Relaxed surfaces of RaF2 (Fm-3m)

Miller indices refer to the conventional cell with roughly a = 6.4 Å. A slab's termination, or an adsorbate's site, needn't be the most stable one. Unless it was free, the lattice is the bulk crystal's, which may come from another functional.

A (111) slab (8 F and 4 Ra atoms), relaxed in r2SCAN:
12
Lattice="4.5194 0 0 -2.2597 3.914 0 0 0 28.8354" pbc="T T F"
F 2.26 1.305 8.106
Ra 0 0 8.905
F 0 2.609 9.848
F 0 0 11.622
Ra 0 2.609 12.571
F 2.26 1.305 13.488
F 0 2.609 15.347
Ra 2.26 1.305 16.265
F 0 0 17.213
F 2.26 1.305 18.987
Ra 0 0 19.931
F 0 2.609 20.729

A (110) slab (28 F and 14 Ra atoms), relaxed in r2SCAN:
42
Lattice="4.5194 0 0 0 12.7829 0 0 0 31.7381" pbc="T T F"
F 2.26 1.521 8.069
F 2.26 11.259 8.076
Ra 0 12.781 8.122
F 0 1.529 10.251
Ra 2.26 3.178 10.254
F 0 4.605 10.314
F 0 8.18 10.318
Ra 2.26 9.607 10.267
F 0 11.256 10.255
Ra 0 6.394 12.384
Ra 0 0.001 12.544
F 2.26 1.609 12.463
F 2.26 4.788 12.474
F 2.26 7.994 12.484
F 2.26 11.179 12.474
Ra 2.26 3.228 14.731
F 0 4.807 14.726
F 0 7.982 14.722
F 0 11.171 14.75
F 0 1.607 14.755
Ra 2.26 9.556 14.758
F 2.26 1.588 16.983
F 2.26 4.807 16.988
Ra 0 6.422 16.98
F 2.26 7.997 17.016
F 2.26 11.171 17.012
Ra 0 12.751 17.007
Ra 2.26 3.195 19.194
F 0 1.587 19.275
F 0 4.799 19.265
F 0 7.985 19.254
F 0 11.19 19.264
Ra 2.26 9.585 19.354
F 2.26 7.799 21.42
F 2.26 11.373 21.424
Ra 0 0.017 21.484
F 2.26 1.667 21.487
F 2.26 4.723 21.483
Ra 0 6.371 21.471
Ra 2.26 3.198 23.616
F 0 1.674 23.669
F 0 4.72 23.662

A (331) slab (20 F and 10 Ra atoms), relaxed in r2SCAN:
30
Lattice="4.5194 0 0 2.2597 9.8499 0 0 0 29.8499" pbc="T T F"
F 2.26 1.593 8.053
Ra 4.519 0.09 8.45
F 4.519 8.518 8.748
F 4.519 5.046 9.572
Ra 2.26 3.635 9.844
F 4.519 2.032 10.211
F 2.26 8.848 10.865
Ra 4.519 7.24 11.176
F 2.26 5.727 11.635
F 2.26 2.599 12.345
Ra 4.519 1.018 12.761
F 4.519 9.321 13.086
F 4.519 6.229 13.805
Ra 2.26 4.693 14.192
F 4.519 3.119 14.543
F 2.26 9.841 15.307
Ra 4.519 8.268 15.658
F 2.26 6.731 16.044
F 2.26 3.639 16.764
Ra 4.519 2.093 17.089
F 2.26 0.511 17.505
F 4.519 7.233 18.215
Ra 2.26 5.721 18.674
F 4.519 4.113 18.985
F 4.519 1.079 19.639
Ra 4.519 9.326 20.006
F 2.26 7.915 20.278
F 2.26 4.443 21.102
Ra 4.519 3.021 21.4
F 2.26 1.518 21.797

A (211) slab (40 F and 20 Ra atoms), relaxed in r2SCAN:
60
Lattice="9.0389 0 0 0 11.0703 0 0 0 27.6619" pbc="T T F"
F 2.448 0.583 6.954
F 6.967 0.581 6.952
Ra 0.188 10.835 7.911
Ra 4.707 10.835 7.911
F 0.188 8.184 8.077
F 4.707 8.185 8.078
Ra 2.448 7.282 9.289
Ra 6.967 7.282 9.289
F 2.448 4.58 9.447
F 6.967 4.58 9.447
F 2.448 9.97 9.382
F 6.967 9.97 9.382
F 0.188 0.924 10.407
F 4.707 0.924 10.407
Ra 0.188 3.678 10.6
Ra 4.708 3.677 10.599
F 0.188 6.402 10.623
F 4.708 6.402 10.623
Ra 2.448 11.022 11.84
Ra 6.967 11.022 11.84
F 2.448 2.691 11.901
F 6.967 2.691 11.901
F 2.448 8.221 11.875
F 6.967 8.221 11.875
F 0.188 10.128 13.142
F 4.707 10.128 13.142
F 0.188 4.556 13.153
F 4.707 4.556 13.153
Ra 0.188 7.347 13.179
Ra 4.708 7.346 13.179
F 2.447 0.842 14.521
F 6.967 0.842 14.521
Ra 2.448 3.624 14.483
Ra 6.967 3.624 14.483
F 2.448 6.414 14.51
F 6.967 6.414 14.51
F 0.188 2.749 15.788
F 4.707 2.748 15.789
F 0.188 8.28 15.761
F 4.708 8.279 15.761
Ra 0.188 11.018 15.823
Ra 4.707 11.019 15.822
F 2.448 4.567 17.04
F 6.967 4.568 17.04
Ra 2.447 7.292 17.063
Ra 6.967 7.292 17.063
F 2.448 10.047 17.255
F 6.966 10.047 17.255
F 0.188 6.388 18.212
F 4.707 6.389 18.214
F 0.186 1 18.281
F 4.706 0.997 18.282
Ra 0.188 3.687 18.374
Ra 4.707 3.687 18.374
F 2.447 2.784 19.586
F 6.967 2.783 19.586
Ra 2.447 0.132 19.75
Ra 6.965 0.131 19.75
F 0.186 10.362 20.686
F 4.706 10.382 20.713
